Relaxed point defects in SnGeO4 (P21/c)

Each is one defect in a periodic cell, named by the atoms that it adds and removes. Nearby atoms may have rearranged, and its site needn't be the most stable one. Unless it was free, the lattice is the bulk crystal's, which may come from another functional.

One interstitial Sn atom (Ge16O64Sn17, charge +4), loosely relaxed in r2SCAN:
97
Lattice="10.9105 0 0.068 -4.2005 0 10.0982 3.355 -9.2391 5.0831" pbc="T T T"
O 1.605 -1.001 0.893
O 7.075 -0.987 0.862
Ge 7.202 -0.002 2.41
Ge 1.665 -0.025 2.53
Sn 4.343 -2.36 2.596
Sn 9.89 -2.279 2.565
O 8.66 -5.52 3.221
O 8.666 -0.797 3.247
O 3.138 -5.48 3.269
O 6.004 -1.266 3.335
O 3.195 -0.818 3.27
O 0.527 -1.28 3.436
O 11.402 -5.936 3.529
O 5.973 -5.839 3.587
O 7.494 -3.596 4.054
O 1.663 -3.613 4.157
O 4.554 -7.787 4.389
O 4.433 -3.246 4.42
O 10.008 -3.061 4.44
O 9.97 -7.764 4.467
Sn 9.064 -4.71 5.022
Ge 6.216 -0.655 4.989
Sn -1.893 -0.042 5.032
Ge 6.098 -7.114 5.091
Ge 11.516 -6.992 5.128
Sn 3.085 -4.601 5.143
Sn 6.026 -4.201 5.137
Ge 0.627 -2.306 5.071
O 2.131 -6.199 5.757
O 7.476 -5.931 5.773
O 2.17 -1.554 5.766
O 7.627 -1.408 5.778
O 4.874 -5.607 5.999
O -0.453 -1.03 5.988
O 4.839 -0.954 5.998
O 10.439 -5.687 6.07
O 6.193 -7.935 6.748
O 0.699 -3.35 6.698
O 11.619 -7.92 6.812
O 3.514 -8.413 6.916
O 8.982 -8.375 6.932
O 8.936 -3.842 6.909
O 6.103 -3.386 6.942
O 3.441 -3.855 6.992
Sn 2.299 -6.936 7.615
Sn 2.246 -2.346 7.642
Sn 7.753 -2.335 7.633
Ge -0.437 -0.019 7.612
Sn 7.757 -6.921 7.653
Ge 10.467 -4.619 7.687
Ge 4.958 -0.007 7.724
Ge 4.917 -4.657 7.812
O 1.083 -5.45 8.3
O 1.09 -0.827 8.285
O 6.535 -0.834 8.285
O 6.5 -5.517 8.378
O 3.855 -5.966 8.536
O 3.888 -1.368 8.475
O -1.573 -1.327 8.461
O 9.342 -5.97 8.565
O 5.043 -8.228 9.24
O -0.374 -3.638 9.247
O 10.468 -8.424 9.425
O 5.06 -3.666 9.358
O 7.947 -7.859 9.504
O 2.417 -7.698 9.471
O 2.425 -3.129 9.496
O 7.886 -3.143 9.493
Ge -1.493 -2.329 10.12
Ge 3.98 -2.311 10.128
Sn 1.234 -0.053 10.141
Sn 6.52 -9.174 10.205
Ge 3.969 -6.93 10.177
Ge 9.348 -6.838 10.248
Sn 1.213 -4.611 10.151
Sn 6.681 -4.616 10.19
Sn 6.723 -0.037 10.156
O 5.511 -6.151 10.842
O 0.021 -6.127 10.815
O 0.045 -1.531 10.834
O 5.508 -1.488 10.815
O 2.83 -5.631 11.015
O 8.243 -5.632 11.091
O 4.062 -7.966 11.781
O 9.493 -7.992 11.805
O -1.421 -3.339 11.77
O 4.105 -3.273 11.759
O 1.427 -8.396 11.976
O 1.428 -3.815 12.028
O 6.83 -3.822 12.039
O 6.833 -8.435 12.053
Ge 3.068 -4.593 12.518
Sn 5.65 -6.978 12.694
Sn 0.176 -6.932 12.664
Ge 8.354 -4.637 12.708
O 3.034 -8.259 14.322
O 8.446 -8.278 14.39

One interstitial Sn atom (Ge16O64Sn17, charge +2), loosely relaxed in r2SCAN:
97
Lattice="10.9105 0 0.068 -4.2005 0 10.0982 3.355 -9.2391 5.0831" pbc="T T T"
Sn 0.023 -0.004 0.009
Sn 5.441 0 0.035
O 1.596 -1.004 0.907
O 7.066 -1.006 0.889
Ge 1.672 0.001 2.521
Ge 1.671 -4.597 2.583
Sn 4.362 -2.282 2.577
Sn 9.895 -2.326 2.575
O 3.188 -5.496 3.206
O 8.674 -5.437 3.247
O 8.691 -0.853 3.211
O 3.209 -0.765 3.294
O 6.029 -5.955 3.421
O 11.452 -5.93 3.482
O 0.537 -1.298 3.458
O 6.016 -1.331 3.545
O 1.758 -3.657 4.212
O 7.285 -3.733 4.216
O 4.564 -7.753 4.408
O 4.526 -3.21 4.385
O 9.999 -7.732 4.479
O 9.987 -3.12 4.453
Sn -1.79 -0.079 4.958
Ge 6.103 -6.93 5.086
Ge 11.542 -6.895 5.114
Sn 3.354 -4.683 5.073
Sn 8.889 -4.692 5.119
Ge 6.11 -2.751 5.099
Ge 0.637 -2.387 5.067
Sn 6.093 -0.004 5.11
O 2.168 -6.116 5.746
O 7.54 -1.395 5.738
O 7.642 -6.136 5.79
O 2.147 -1.572 5.767
O 5.003 -5.595 5.948
O 10.452 -5.61 6.027
O -0.425 -1.069 6.001
O 4.765 -1.044 6.096
O 6.16 -7.939 6.734
O 11.68 -7.882 6.738
O 0.719 -3.335 6.731
O 6.205 -3.353 6.811
O 3.487 -8.421 6.944
O 3.53 -3.808 6.914
O 8.969 -3.757 6.934
O 8.989 -8.461 7.01
Ge 10.656 -9.194 7.461
Sn 7.732 -6.975 7.637
Sn 2.328 -6.876 7.601
Ge 5.026 -4.666 7.636
Ge -0.408 -4.573 7.585
Sn 2.293 -2.362 7.624
Sn 7.796 -2.266 7.65
Ge -0.41 -0.002 7.62
Ge 4.881 -0.038 7.825
O 1.086 -5.435 8.309
O 1.131 -0.82 8.279
O 6.538 -0.789 8.289
O 6.56 -5.483 8.354
O 3.902 -5.905 8.491
O 9.32 -5.884 8.474
O -1.543 -1.302 8.487
O 3.851 -1.352 8.553
O 5.049 -8.169 9.222
O 10.759 -8.192 9.198
O -0.384 -3.644 9.273
O 5.077 -3.63 9.263
O 2.475 -7.673 9.453
O 2.449 -3.125 9.476
O 7.888 -3.107 9.497
O 8.001 -7.841 9.557
Sn 1.26 -4.559 10.149
Ge -1.485 -2.31 10.134
Ge 3.981 -6.854 10.155
Ge 9.412 -6.497 10.181
Sn 6.64 -4.548 10.17
Ge 3.985 -2.345 10.174
Sn 6.412 -9.164 10.266
O 5.539 -6.118 10.838
O 0.083 -6.037 10.837
O 0.053 -1.489 10.816
O 5.527 -1.508 10.814
O 2.857 -5.586 11.009
O 8.242 -5.515 11.074
O 4.081 -7.941 11.764
O 9.506 -7.929 11.77
O -1.412 -3.288 11.799
O 4.074 -3.31 11.808
O 1.412 -8.473 11.927
O 6.854 -3.803 12.042
O 1.426 -3.748 12.017
O 6.834 -8.386 12.081
Sn 0.252 -6.962 12.647
Ge 2.947 -4.646 12.637
Sn 5.631 -6.915 12.718
O 3.023 -8.239 14.316
O 8.462 -8.235 14.405

One interstitial Sn atom (Ge16O64Sn17, charge +3, atomic moments summing to 0.9 μB), loosely relaxed in r2SCAN:
97
Lattice="10.9105 0 0.068 -4.2005 0 10.0982 3.355 -9.2391 5.0831" pbc="T T T"
Sn 0.024 -0.001 0.006
Sn 5.44 -0.003 0.038
O 1.596 -0.999 0.908
O 7.065 -1.008 0.898
Ge 1.668 -4.594 2.589
Sn 4.358 -2.287 2.58
Sn 9.897 -2.326 2.573
O 3.192 -5.49 3.205
O 8.674 -5.437 3.247
O 8.687 -0.857 3.215
O 3.215 -0.76 3.303
O 6.032 -5.957 3.42
O 11.45 -5.93 3.485
O 0.536 -1.297 3.46
O 6.012 -1.346 3.564
O 1.765 -3.654 4.214
O 7.296 -3.735 4.21
O 4.566 -7.751 4.401
O 4.537 -3.203 4.394
O 10.002 -7.734 4.48
O 9.989 -3.119 4.452
Sn -1.789 -0.076 4.952
Ge 6.106 -6.933 5.086
Ge 11.544 -6.893 5.114
Sn 3.359 -4.682 5.074
Sn 8.896 -4.696 5.118
Ge 6.129 -2.752 5.085
Ge 0.637 -2.388 5.067
Sn 6.088 -0.001 5.106
O 2.17 -6.116 5.743
O 7.52 -1.409 5.732
O 7.646 -6.141 5.79
O 2.141 -1.569 5.773
O 5.006 -5.596 5.949
O 10.45 -5.614 6.035
O -0.437 -1.072 6
O 4.761 -1.032 6.096
O 6.168 -7.937 6.738
O 11.688 -7.883 6.737
O 0.714 -3.334 6.73
O 6.203 -3.342 6.796
O 3.493 -8.419 6.942
O 3.53 -3.81 6.914
O 8.964 -3.766 6.939
O 8.994 -8.468 7.021
Ge 10.665 -9.189 7.458
Ge 5.031 -9.236 7.605
Sn 7.738 -6.97 7.638
Sn 2.335 -6.87 7.597
Ge 5.027 -4.665 7.634
Ge -0.407 -4.574 7.587
Sn 2.285 -2.369 7.627
Ge -0.415 -0.005 7.619
Sn 7.79 -2.272 7.653
Ge 4.868 -0.046 7.83
O 1.087 -5.432 8.309
O 1.125 -0.821 8.281
O 6.534 -0.777 8.274
O 6.565 -5.473 8.35
O 3.906 -5.907 8.493
O 9.325 -5.897 8.489
O -1.551 -1.304 8.486
O 3.841 -1.354 8.554
O 5.056 -8.169 9.224
O 10.765 -8.207 9.195
O -0.388 -3.646 9.273
O 5.08 -3.625 9.253
O 2.477 -7.674 9.448
O 2.448 -3.124 9.48
O 7.883 -3.102 9.501
O 8.012 -7.83 9.561
Sn 1.258 -4.559 10.148
Ge -1.487 -2.309 10.136
Ge 3.981 -6.853 10.155
Ge 9.398 -6.488 10.199
Sn 6.632 -4.545 10.173
Ge 3.984 -2.347 10.175
Sn 6.408 -9.167 10.27
O 5.538 -6.121 10.839
O 0.078 -6.041 10.828
O 0.052 -1.492 10.822
O 5.525 -1.506 10.813
O 2.852 -5.588 11.007
O 8.233 -5.508 11.08
O 9.512 -7.904 11.74
O 4.08 -7.944 11.763
O -1.414 -3.287 11.801
O 4.079 -3.313 11.804
O 1.402 -8.481 11.919
O 1.425 -3.752 12.018
O 6.854 -3.804 12.043
O 6.839 -8.384 12.077
Sn 0.258 -6.956 12.643
Ge 2.95 -4.649 12.633
Sn 5.629 -6.916 12.719
O 3.022 -8.243 14.315
O 8.464 -8.234 14.395

O in place of one Ge atom (Ge15O65Sn16, charge -2), loosely relaxed in r2SCAN:
96
Lattice="10.9105 0 0.068 -4.2005 0 10.0982 3.355 -9.2391 5.0831" pbc="T T T"
O 1.616 -1.096 0.698
O 7.085 -0.951 0.898
Ge 7.142 -4.576 2.571
Sn 9.938 -2.294 2.62
Sn 4.346 -2.248 2.578
Ge 7.139 -0.025 2.586
O 3.223 -5.442 3.216
O 8.702 -0.782 3.234
O 3.393 -0.703 3.209
O 8.657 -5.444 3.262
O 6.009 -5.953 3.385
O 6.101 -1.399 3.407
O 11.491 -6.003 3.463
O 0.496 -1.384 3.505
O 1.729 -3.703 4.204
O 7.17 -3.7 4.267
O 4.527 -7.713 4.38
O 4.551 -3.136 4.418
O 10.002 -7.759 4.47
O 9.946 -3.176 4.485
Ge 6.069 -6.874 5.007
Ge 0.601 -2.312 5.041
Sn -2.063 -0.017 5.027
Sn 3.273 -0.035 5.016
Ge 11.572 -6.973 5.126
Sn 8.811 -4.673 5.112
Sn 3.349 -4.611 5.071
Ge 6.074 -2.304 5.085
O 2.182 -1.596 5.746
O 7.645 -1.536 5.748
O 7.62 -6.176 5.782
O 2.165 -6.114 5.751
O 4.962 -5.589 5.944
O 4.972 -0.971 5.941
O 10.433 -5.635 5.997
O -0.479 -0.947 5.951
O 6.123 -7.913 6.608
O 0.659 -3.288 6.736
O 3.607 -8.259 6.822
O 11.648 -7.911 6.814
O 6.135 -3.293 6.764
O 8.954 -8.441 6.973
O 8.916 -3.882 6.97
O 3.472 -3.84 6.952
O 4.896 -8.264 7.496
Sn 2.301 -6.864 7.636
Ge 5.019 -4.619 7.631
Ge 10.476 -4.634 7.645
Sn 2.288 -2.321 7.61
Sn 7.772 -2.335 7.605
Ge -0.442 0 7.595
Ge 5.022 -0.023 7.602
Sn 7.743 -6.974 7.659
O 6.578 -0.827 8.247
O 6.533 -5.481 8.303
O 1.112 -5.389 8.289
O 1.134 -0.783 8.257
O -1.503 -1.399 8.365
O 9.375 -5.991 8.497
O 3.902 -5.921 8.519
O 3.924 -1.365 8.479
O -0.386 -3.67 9.241
O 10.541 -8.291 9.332
O 5.101 -3.647 9.292
O 7.911 -3.227 9.41
O 2.402 -7.68 9.482
O 7.864 -7.702 9.527
O 2.441 -3.103 9.48
O 5.021 -8.225 9.675
Ge -1.505 -2.323 10.09
Sn -4.083 -0.099 10.054
Sn 1.232 -0.025 10.137
Ge 3.966 -6.908 10.226
Ge 9.423 -6.945 10.171
Sn 1.214 -4.573 10.161
Sn 6.71 -4.641 10.163
Ge 3.996 -2.3 10.162
O 0.108 -1.582 10.741
O 0.06 -6.129 10.773
O 5.531 -1.494 10.842
O 5.471 -6.013 10.927
O 8.329 -5.601 11.038
O 2.842 -5.54 11.011
O 9.476 -7.898 11.839
O -1.388 -3.326 11.76
O 4.066 -3.25 11.838
O 1.348 -8.457 11.983
O 6.829 -8.478 12.021
O 3.93 -7.794 11.967
O 1.377 -3.779 12.016
O 6.857 -3.837 12.02
Sn 0.18 -6.941 12.621
Ge -2.512 -4.619 12.629
Sn 5.666 -6.96 12.699
O 2.958 -8.301 14.363
O 8.491 -8.314 14.387

O in place of one Ge atom (Ge15O65Sn16, charge -4), loosely relaxed in r2SCAN:
96
Lattice="10.9105 0 0.068 -4.2005 0 10.0982 3.355 -9.2391 5.0831" pbc="T T T"
Sn 0.131 -0.01 0.06
Sn 5.427 -0.012 0.058
O 1.584 -1.146 0.74
O 7.115 -0.941 0.891
Ge 7.165 -4.561 2.574
Sn 4.361 -2.266 2.579
Sn 10.056 -2.144 2.558
Ge 7.13 -0.007 2.591
O 3.242 -5.45 3.218
O 3.367 -0.748 3.217
O 8.675 -5.43 3.265
O 8.599 -0.898 3.29
O 6.04 -5.947 3.421
O 6.069 -1.383 3.422
O 11.504 -6.003 3.462
O 0.615 -1.389 3.565
O 1.753 -3.733 4.231
O 7.181 -3.656 4.26
O 4.575 -7.709 4.38
O 4.562 -3.148 4.426
O 9.978 -3.118 4.435
O 9.992 -7.744 4.476
Sn -2.047 -0.027 5.026
Ge 6.144 -6.905 5.086
Sn 3.378 -4.644 5.082
Sn 8.838 -4.588 5.098
Ge 0.632 -2.344 5.071
Ge 6.079 -2.29 5.097
Ge 11.547 -6.957 5.154
O 2.191 -6.156 5.75
O 7.697 -6.063 5.77
O 2.195 -1.559 5.765
O 7.643 -1.511 5.781
O 4.977 -0.959 5.949
O 4.993 -5.56 5.959
O 10.476 -5.549 5.955
O -0.473 -0.969 5.963
O 6.272 -7.866 6.594
O 0.699 -3.287 6.753
O 6.144 -3.27 6.778
O 4 -8.083 6.941
O 11.476 -7.786 6.87
O 3.489 -3.828 6.944
O 8.947 -8.474 6.996
O 8.975 -3.806 6.968
O 2.722 -8.997 7.057
Sn 2.363 -6.966 7.61
Sn 7.692 -6.991 7.637
Ge 5.03 -4.635 7.637
Sn 2.327 -2.309 7.611
Sn 7.767 -2.308 7.636
Ge -0.409 -0.005 7.589
Ge 5.041 -0.01 7.624
Ge 10.495 -4.656 7.652
O 1.144 -5.431 8.271
O 6.564 -5.438 8.32
O 1.155 -0.798 8.273
O 6.612 -0.774 8.293
O -1.491 -1.382 8.397
O 9.379 -5.997 8.481
O 3.874 -5.873 8.541
O 3.944 -1.366 8.477
O -0.354 -3.687 9.248
O 5.089 -3.673 9.274
O 10.554 -8.3 9.359
O 7.951 -3.248 9.409
O 5.125 -8.093 9.486
O 2.418 -7.685 9.505
O 7.903 -7.714 9.523
O 2.446 -3.105 9.478
Sn 6.608 -9.234 10.081
Sn 1.255 -4.61 10.139
Ge -1.493 -2.323 10.105
Ge 4.012 -6.907 10.18
Ge 9.433 -6.942 10.17
Sn 6.702 -4.607 10.181
Ge 4.001 -2.33 10.172
O 5.601 -1.652 10.703
O 0.116 -1.585 10.744
O 0.071 -6.13 10.783
O 5.48 -5.986 10.945
O 2.857 -5.56 11.027
O 8.332 -5.597 11.038
O -1.372 -3.342 11.768
O 4.087 -3.251 11.841
O 9.495 -7.881 11.861
O 4.003 -7.846 11.893
O 1.385 -8.454 11.979
O 6.841 -8.46 12.029
O 1.391 -3.789 12
O 6.883 -3.814 12.042
Sn 0.23 -6.938 12.637
Ge -2.5 -4.633 12.638
Sn 5.669 -6.947 12.707
O 3.024 -8.281 14.297
O 8.469 -8.308 14.421

O in place of one Ge atom (Ge15O65Sn16, charge -1, atomic moments summing to 0.9 μB), loosely relaxed in r2SCAN:
96
Lattice="10.9105 0 0.068 -4.2005 0 10.0982 3.355 -9.2391 5.0831" pbc="T T T"
O 1.604 -1.076 0.665
O 7.081 -0.947 0.903
Ge 7.139 -4.573 2.573
Sn 4.351 -2.253 2.573
Sn 9.923 -2.298 2.627
Ge 7.136 -0.027 2.591
O 3.223 -5.431 3.215
O 8.699 -0.78 3.239
O 3.393 -0.693 3.198
O 8.646 -5.463 3.265
O 6.01 -5.959 3.376
O 6.095 -1.398 3.41
O 11.492 -6 3.468
O 0.493 -1.384 3.5
O 1.724 -3.699 4.21
O 7.167 -3.713 4.272
O 4.515 -7.708 4.393
O 4.543 -3.12 4.42
O 10 -7.753 4.467
O 9.941 -3.183 4.487
Ge 6.053 -6.869 4.997
Ge 0.593 -2.313 5.04
Sn 3.316 -0.057 5.017
Sn -2.073 -0.015 5.032
Ge 11.57 -6.968 5.129
Sn 8.806 -4.686 5.115
Sn 3.345 -4.605 5.072
Ge 6.08 -2.312 5.084
O 2.17 -1.571 5.744
O 7.646 -1.54 5.748
O 7.594 -6.214 5.8
O 2.192 -6.144 5.752
O 4.974 -5.564 5.923
O 4.982 -0.973 5.942
O -0.484 -0.947 5.944
O 10.433 -5.639 6.003
O 0.659 -3.281 6.734
O 11.661 -7.916 6.814
O 6.015 -7.8 6.761
O 6.134 -3.286 6.765
O 3.684 -8.279 6.867
O 8.949 -8.431 6.98
O 8.908 -3.899 6.974
O 3.468 -3.841 6.956
O 4.966 -8.607 7.39
Sn 2.296 -6.866 7.644
Ge 5.03 -4.608 7.623
Ge 10.485 -4.624 7.645
Sn 2.287 -2.313 7.609
Sn 7.773 -2.336 7.603
Ge -0.446 -0.009 7.591
Ge 5.02 -0.027 7.596
Sn 7.78 -6.941 7.69
O 6.577 -0.825 8.241
O 6.553 -5.453 8.306
O 1.122 -5.377 8.289
O 1.128 -0.772 8.26
O -1.502 -1.401 8.363
O 3.931 -5.951 8.492
O 9.396 -5.98 8.517
O 3.921 -1.359 8.476
O -0.385 -3.661 9.24
O 10.54 -8.287 9.335
O 5.089 -3.651 9.296
O 7.908 -3.207 9.421
O 2.41 -7.684 9.48
O 7.867 -7.7 9.539
O 2.432 -3.092 9.482
O 5.037 -8.194 9.603
Sn -4.122 -0.086 10.039
Ge -1.496 -2.323 10.084
Sn 1.236 -0.016 10.139
Ge 3.942 -6.866 10.217
Ge 9.428 -6.94 10.188
Sn 1.207 -4.563 10.162
Sn 6.707 -4.627 10.169
Ge 3.988 -2.299 10.162
O 0.095 -1.561 10.747
O 0.066 -6.127 10.778
O 5.525 -1.494 10.846
O 5.476 -6.035 10.906
O 8.327 -5.594 11.042
O 2.841 -5.53 11.004
O 9.475 -7.896 11.844
O -1.399 -3.307 11.761
O 4.061 -3.253 11.84
O 3.97 -7.829 11.907
O 6.825 -8.479 12.004
O 1.356 -8.446 11.986
O 1.376 -3.78 12.017
O 6.847 -3.839 12.028
Sn 0.176 -6.937 12.626
Ge -2.514 -4.613 12.631
Sn 5.677 -6.954 12.695
O 2.94 -8.298 14.373
O 8.48 -8.313 14.381

O in place of one Ge atom (Ge15O65Sn16, charge -3, atomic moments summing to 0.9 μB), loosely relaxed in r2SCAN:
96
Lattice="10.9105 0 0.068 -4.2005 0 10.0982 3.355 -9.2391 5.0831" pbc="T T T"
Sn 5.428 -0.016 0.059
O 1.606 -1.091 0.708
O 7.096 -0.959 0.898
Ge 7.144 -4.594 2.594
Sn 4.354 -2.253 2.591
Sn 9.949 -2.292 2.605
Ge 7.143 -0.022 2.59
O 3.241 -5.455 3.226
O 8.693 -0.807 3.242
O 3.369 -0.745 3.219
O 8.673 -5.446 3.262
O 6.03 -5.968 3.439
O 6.1 -1.391 3.418
O 11.507 -6.008 3.475
O 0.531 -1.422 3.511
O 1.752 -3.728 4.231
O 7.188 -3.671 4.261
O 4.557 -7.745 4.385
O 4.569 -3.15 4.424
O 10.011 -7.76 4.475
O 9.963 -3.173 4.475
Sn -2.051 -0.018 5.029
Ge 11.571 -6.972 5.148
Ge 6.128 -6.939 5.092
Sn 3.385 -4.641 5.084
Sn 8.828 -4.646 5.113
Ge 0.62 -2.333 5.053
Ge 6.077 -2.294 5.096
O 2.204 -6.159 5.773
O 7.683 -6.102 5.773
O 2.172 -1.554 5.751
O 7.652 -1.522 5.758
O -0.473 -0.96 5.946
O 4.963 -0.965 5.933
O 4.993 -5.57 5.965
O 10.473 -5.599 5.992
O 6.285 -7.902 6.615
O 0.68 -3.287 6.746
O 11.582 -7.86 6.845
O 6.147 -3.281 6.771
O 4.116 -7.842 6.856
O 3.486 -3.819 6.945
O 3.083 -8.784 7.046
O 8.98 -8.451 6.989
O 8.951 -3.84 6.974
Sn 7.709 -6.992 7.644
Ge 5.028 -4.619 7.641
Sn 2.309 -2.31 7.605
Sn 7.778 -2.327 7.615
Ge -0.412 -0.01 7.586
Ge 5.024 -0.023 7.586
Sn 2.298 -6.868 7.671
Ge 10.474 -4.636 7.662
O 6.577 -0.824 8.249
O 6.55 -5.452 8.315
O 1.11 -5.386 8.303
O 1.148 -0.802 8.276
O -1.491 -1.393 8.371
O 9.374 -5.989 8.494
O 3.931 -1.361 8.478
O 3.853 -5.838 8.565
O 10.565 -8.288 9.343
O -0.376 -3.666 9.259
O 5.108 -3.643 9.292
O 7.931 -3.226 9.417
O 5.092 -8.106 9.466
O 2.415 -7.674 9.507
O 7.898 -7.713 9.525
O 2.443 -3.11 9.479
Sn 6.59 -9.231 10.061
Ge -1.498 -2.309 10.106
Sn -4.088 -0.096 10.063
Ge 4.01 -6.906 10.197
Ge 9.435 -6.942 10.172
Sn 1.232 -4.58 10.175
Sn 6.722 -4.632 10.168
Ge 3.994 -2.318 10.167
O 0.072 -6.128 10.79
O 0.112 -1.58 10.756
O 5.544 -1.566 10.804
O 5.485 -5.994 10.944
O 2.845 -5.566 11.041
O 8.341 -5.602 11.045
O -1.385 -3.326 11.777
O 4.063 -3.268 11.847
O 9.496 -7.896 11.85
O 4 -7.848 11.9
O 1.382 -8.453 11.979
O 6.833 -8.468 12.002
O 1.378 -3.787 12.031
O 6.874 -3.841 12.035
Sn 0.219 -6.947 12.644
Ge -2.494 -4.628 12.641
Sn 5.674 -6.957 12.707
O 3.014 -8.293 14.307
O 8.488 -8.324 14.4

O in place of one Ge atom (Ge15O65Sn16, charge +1, atomic moments summing to 0.8 μB), loosely relaxed in r2SCAN:
96
Lattice="10.9105 0 0.068 -4.2005 0 10.0982 3.355 -9.2391 5.0831" pbc="T T T"
O 1.544 -1.144 0.699
O 7.076 -0.954 0.909
Sn 4.388 -2.296 2.544
Ge 7.139 -4.574 2.568
Sn 9.853 -2.312 2.609
Ge 7.134 -0.004 2.576
O 3.221 -5.421 3.222
O 3.37 -0.701 3.192
O 6.01 -5.942 3.349
O 8.65 -5.443 3.267
O 8.713 -0.772 3.258
O 0.65 -1.463 3.44
O 6.059 -1.374 3.415
O 11.482 -5.957 3.468
O 1.721 -3.648 4.197
O 7.168 -3.687 4.264
O 4.549 -7.718 4.431
O 4.533 -3.108 4.417
O 9.981 -7.714 4.454
O 9.962 -3.131 4.478
Ge 6.098 -6.844 4.938
Sn 3.339 -9.229 5.122
Ge 11.54 -6.933 5.132
Sn 3.355 -4.617 5.079
Sn 8.794 -4.64 5.121
Ge 0.596 -2.349 5.13
Ge 6.079 -2.308 5.098
Sn 3.351 -0.046 5.062
O 2.159 -6.112 5.747
O 2.188 -1.565 5.749
O 7.597 -6.197 5.791
O 7.636 -1.52 5.765
O 4.997 -5.617 5.941
O -0.474 -0.947 5.886
O 10.407 -5.606 6
O 4.982 -0.974 5.958
O 11.578 -7.886 6.808
O 0.684 -3.283 6.758
O 6.143 -3.288 6.767
O 6.085 -7.884 6.853
O 3.428 -8.479 6.966
O 8.918 -8.436 6.974
O 3.493 -3.856 6.954
O 8.918 -3.87 6.997
O 5.382 -8.832 7.358
Sn 2.318 -6.943 7.609
Ge -0.403 -4.629 7.58
Ge 5.048 -4.628 7.626
Sn 2.329 -2.315 7.616
Sn 7.752 -2.302 7.631
Ge -0.434 -0.028 7.584
Ge 5.026 -0.015 7.631
Sn 7.878 -6.862 7.677
O 1.134 -0.785 8.25
O 1.15 -5.41 8.263
O 6.591 -5.44 8.307
O 6.587 -0.781 8.313
O -1.477 -1.411 8.371
O 3.979 -6.015 8.472
O 3.931 -1.354 8.489
O 9.435 -5.955 8.55
O -0.347 -3.674 9.246
O 10.512 -8.289 9.33
O 5.091 -3.667 9.291
O 7.854 -7.692 9.517
O 2.37 -7.647 9.514
O 2.436 -3.106 9.48
O 7.908 -3.143 9.474
O 4.903 -8.376 9.643
Sn 1.238 -9.212 10.136
Sn 1.242 -4.625 10.137
Ge -1.426 -2.361 10.063
Sn 1.27 -0.004 10.116
Ge 3.923 -6.851 10.195
Ge 9.424 -6.94 10.209
Sn 6.702 -4.61 10.18
Ge 3.987 -2.308 10.151
O 0.064 -6.144 10.799
O 0.064 -1.498 10.767
O 5.526 -1.534 10.833
O 5.495 -6.074 10.858
O 8.319 -5.585 11.044
O 2.87 -5.534 11.005
O -1.392 -3.297 11.761
O 4.041 -3.262 11.833
O 4.006 -7.866 11.854
O 9.474 -7.905 11.851
O 1.372 -8.456 12.013
O 6.833 -8.466 12.022
O 1.384 -3.797 11.987
O 6.851 -3.802 12.039
Sn 0.159 -6.955 12.65
Ge -2.515 -4.614 12.628
Sn 5.688 -6.925 12.681
O 2.96 -8.288 14.358
O 8.442 -8.269 14.376

O in place of one Sn atom (Ge16O65Sn15, charge -2), loosely relaxed in r2SCAN:
96
Lattice="10.9105 0 0.068 -4.2005 0 10.0982 3.355 -9.2391 5.0831" pbc="T T T"
O 7.06 -0.951 0.917
O 1.731 -1.087 0.972
Sn 9.912 -2.228 2.49
Ge 1.786 -0.105 2.46
Ge 12.578 -4.618 2.611
Sn 4.44 -2.339 2.563
Ge 7.148 -0.002 2.567
O 8.697 -0.769 3.242
O 3.175 -5.472 3.258
O 8.625 -5.47 3.28
O 3.299 -0.823 3.254
O 6.054 -1.373 3.432
O 0.576 -1.289 3.395
O 5.927 -6.065 3.474
O 11.375 -5.852 3.471
O 1.745 -3.627 4.202
O 7.147 -3.709 4.264
O 4.539 -3.131 4.429
O 9.993 -3.067 4.393
O 9.899 -7.669 4.481
O 4.492 -7.762 4.594
Ge 0.617 -2.289 5.048
Sn 8.803 -9.238 5.131
Ge 6.117 -6.92 5.146
Ge 11.535 -6.945 5.08
Sn 3.346 -4.617 5.09
Sn 8.822 -4.567 5.115
Ge 6.072 -2.309 5.126
Sn 3.368 0.001 5.1
Sn 8.791 -0.011 5.121
O 3.461 -8.512 5.429
O 2.162 -1.514 5.749
O 2.125 -6.077 5.753
O 7.642 -6.1 5.796
O 7.654 -1.56 5.753
O -0.488 -0.952 5.917
O 4.967 -5.587 5.981
O 10.408 -5.556 6.004
O 4.964 -0.98 5.951
O 0.672 -3.256 6.731
O 3.659 -8.301 6.833
O 6.214 -7.912 6.769
O 11.586 -7.875 6.794
O 6.128 -3.277 6.785
O 8.945 -8.442 7.001
O 3.467 -3.83 6.955
O 8.915 -3.763 6.987
Sn 2.26 -6.9 7.586
Ge 5.031 -4.617 7.63
Sn 2.291 -2.314 7.626
Ge -0.44 -0.016 7.604
Sn 7.788 -6.912 7.651
Ge 10.456 -4.574 7.663
Sn 7.689 -2.212 7.717
Ge 5.032 -0.007 7.738
O 1.101 -5.403 8.278
O 6.567 -5.442 8.311
O 1.13 -0.778 8.27
O 6.593 -0.688 8.257
O -1.493 -1.367 8.447
O 3.9 -5.977 8.471
O 9.382 -5.945 8.528
O 3.896 -1.369 8.485
O 5.119 -8.284 9.246
O 10.552 -8.266 9.318
O -0.356 -3.652 9.27
O 5.075 -3.696 9.285
O 2.455 -7.776 9.413
O 7.898 -7.719 9.505
O 7.936 -3.158 9.494
O 2.436 -3.119 9.497
Ge 3.992 -6.959 10.12
Ge 9.439 -6.916 10.192
Sn 1.238 -4.633 10.154
Sn 6.704 -4.604 10.163
Ge -1.484 -2.292 10.154
Ge 4.011 -2.291 10.163
O 0.075 -6.154 10.839
O 5.52 -6.135 10.82
O 0.147 -1.568 10.793
O 5.515 -1.528 10.765
O 2.862 -5.622 11.003
O 8.311 -5.592 11.046
O 4.025 -7.907 11.802
O 9.461 -7.902 11.796
O -1.339 -3.364 11.798
O 4.025 -3.3 11.851
O 6.805 -8.465 12.026
O 1.367 -8.449 12.01
O 1.383 -3.883 12.032
O 6.864 -3.797 12.011
Sn 0.083 -7.046 12.726
Sn 5.653 -6.943 12.684
Ge 2.948 -4.634 12.668
O 8.304 -8.114 14.22
O 2.969 -8.288 14.357
